Relaxed crystal structures

HeCa3Al2O6 (I4/mmm), relaxed in r2SCAN:
{"group": "I4/mmm", "cell": {"a": 3.658, "c": 19.225}, "sites": [["Ca", "2a", 0, 0, 0], ["Ca", "4e", 0, 0, 0.1836], ["Al", "4e", 0, 0, 0.3937], ["O", "4e", 0, 0, 0.3015], ["O", "8g", 0, 0.5, 0.0856], ["He", "2b", 0, 0, 0.5]]}
